Relaxed structures: Si0.25Ge0.75/Si0.75Ge0.15625Sn0.09375 on Si0.25Ge0.75(001)

Each layer is strained to the substrate's lattice, and an alloy is one quasirandom cell.

Bulk Si0.75Ge0.15625Sn0.09375, strained in its (001) plane (5 Ge, 24 Si and 3 Sn atoms), relaxed in r2SCAN+rVV10:
32
Lattice="7.9139 0 0 0 7.9139 0 0 0 11.0741" pbc="T T T"
Si 3.834 3.818 0.645
Si 0.106 3.971 0.562
Ge 0.012 0.007 0.697
Si 3.941 0.145 0.781
Si 5.925 0.141 2.047
Sn 5.95 3.831 2.005
Si 1.987 0.022 2.14
Ge 1.953 3.94 2.11
Si 1.959 1.956 3.516
Si 1.985 5.959 3.501
Si 5.949 1.874 3.587
Sn 5.925 6.041 3.557
Si 0.009 1.951 4.871
Si 3.946 1.955 4.875
Si 3.83 5.948 4.974
Si 0.124 5.952 4.965
Si 3.966 3.938 6.228
Si 7.909 3.916 6.208
Si 0.031 0.035 6.254
Si 3.93 0.012 6.274
Si 5.953 0.01 7.584
Si 1.966 0.054 7.581
Ge 1.972 3.891 7.585
Si 5.95 3.942 7.574
Si 6.047 5.933 8.891
Ge 1.88 5.977 8.889
Si 2.006 1.929 8.965
Si 5.911 1.976 8.963
Si 3.924 1.948 10.331
Ge 0.032 1.983 10.302
Si 7.909 5.944 10.339
Sn 3.975 5.967 10.384

A superlattice of the two layers (45 Ge, 46 Si and 5 Sn atoms), relaxed in r2SCAN:
96
Lattice="7.9139 0 0 0 7.9139 0 0 0 33.3679" pbc="T T T"
Ge 0.044 0.007 0.749
Ge 3.903 0.016 0.724
Ge 0.022 3.937 0.672
Ge 3.925 3.928 0.675
Ge 1.971 3.916 2.128
Ge 5.934 3.982 2.084
Ge 5.923 7.885 2.122
Ge 1.982 0.036 2.197
Ge 5.912 1.993 3.522
Ge 1.974 5.916 3.516
Si 5.932 5.919 3.5
Ge 1.993 1.996 3.614
Si 3.974 2.016 4.943
Ge 3.982 5.895 4.896
Ge 7.882 5.923 4.914
Ge 7.887 1.988 4.981
Ge 3.971 0.015 6.268
Si 3.945 3.943 6.299
Si 0.006 3.975 6.327
Si 7.897 7.893 6.297
Si 1.982 3.964 7.636
Ge 5.926 3.99 7.669
Ge 1.956 7.908 7.656
Ge 5.955 7.882 7.694
Ge 1.971 2.012 9.044
Ge 5.942 1.99 9.061
Ge 2.004 5.903 9.059
Si 5.911 5.926 9.076
Si 3.988 5.93 10.426
Ge 7.882 5.92 10.443
Ge 3.962 1.99 10.462
Ge 7.908 2 10.482
Ge 3.975 4.003 11.85
Ge 3.98 7.876 11.822
Ge 7.899 3.972 11.91
Ge 7.893 7.905 11.858
Ge 1.99 7.894 13.207
Ge 2 3.983 13.273
Ge 5.916 3.99 13.338
Ge 5.926 7.89 13.314
Ge 2.025 1.949 14.614
Ge 5.9 1.977 14.74
Si 5.931 5.948 14.726
Ge 1.987 5.973 14.677
Ge 0.067 1.985 16.049
Si 3.899 1.958 16.087
Ge 3.963 5.975 16.113
Ge 7.913 5.951 16.091
Si 0.126 3.949 17.395
Si 3.837 3.928 17.371
Ge 0.029 0.034 17.53
Si 3.929 0.051 17.506
Si 5.903 0.124 18.806
Sn 5.932 3.839 18.769
Si 2.013 0.004 18.927
Ge 1.991 3.963 18.892
Si 5.923 1.868 20.333
Si 1.996 1.958 20.273
Si 1.992 5.96 20.295
Sn 5.932 6.038 20.332
Si 0.01 1.949 21.595
Si 3.952 1.953 21.653
Si 3.84 5.947 21.749
Si 0.126 5.951 21.737
Si 0.032 0.043 23.001
Si 3.934 0.01 23.042
Si 3.971 3.936 22.994
Si 7.909 3.905 22.954
Si 5.959 0.012 24.336
Si 1.965 0.056 24.333
Ge 1.969 3.887 24.334
Si 5.955 3.937 24.325
Si 6.05 5.931 25.634
Ge 1.877 5.975 25.636
Si 2.005 1.928 25.714
Si 5.913 1.976 25.709
Ge 0.029 1.983 27.044
Si 3.927 1.948 27.071
Si 7.905 5.942 27.081
Sn 3.979 5.964 27.126
Si 0.1 3.969 28.373
Ge 0.004 0.005 28.505
Si 3.837 3.813 28.461
Si 3.944 0.147 28.59
Sn 5.952 3.827 29.824
Si 1.982 0.023 29.931
Si 5.923 0.141 29.861
Ge 1.947 3.934 29.91
Si 1.946 1.948 31.313
Si 1.981 5.962 31.278
Si 5.955 1.868 31.407
Sn 5.918 6.041 31.37
Si 0.015 1.939 32.694
Si 3.932 1.95 32.651
Si 0.136 5.958 32.74
Si 3.806 5.948 32.754
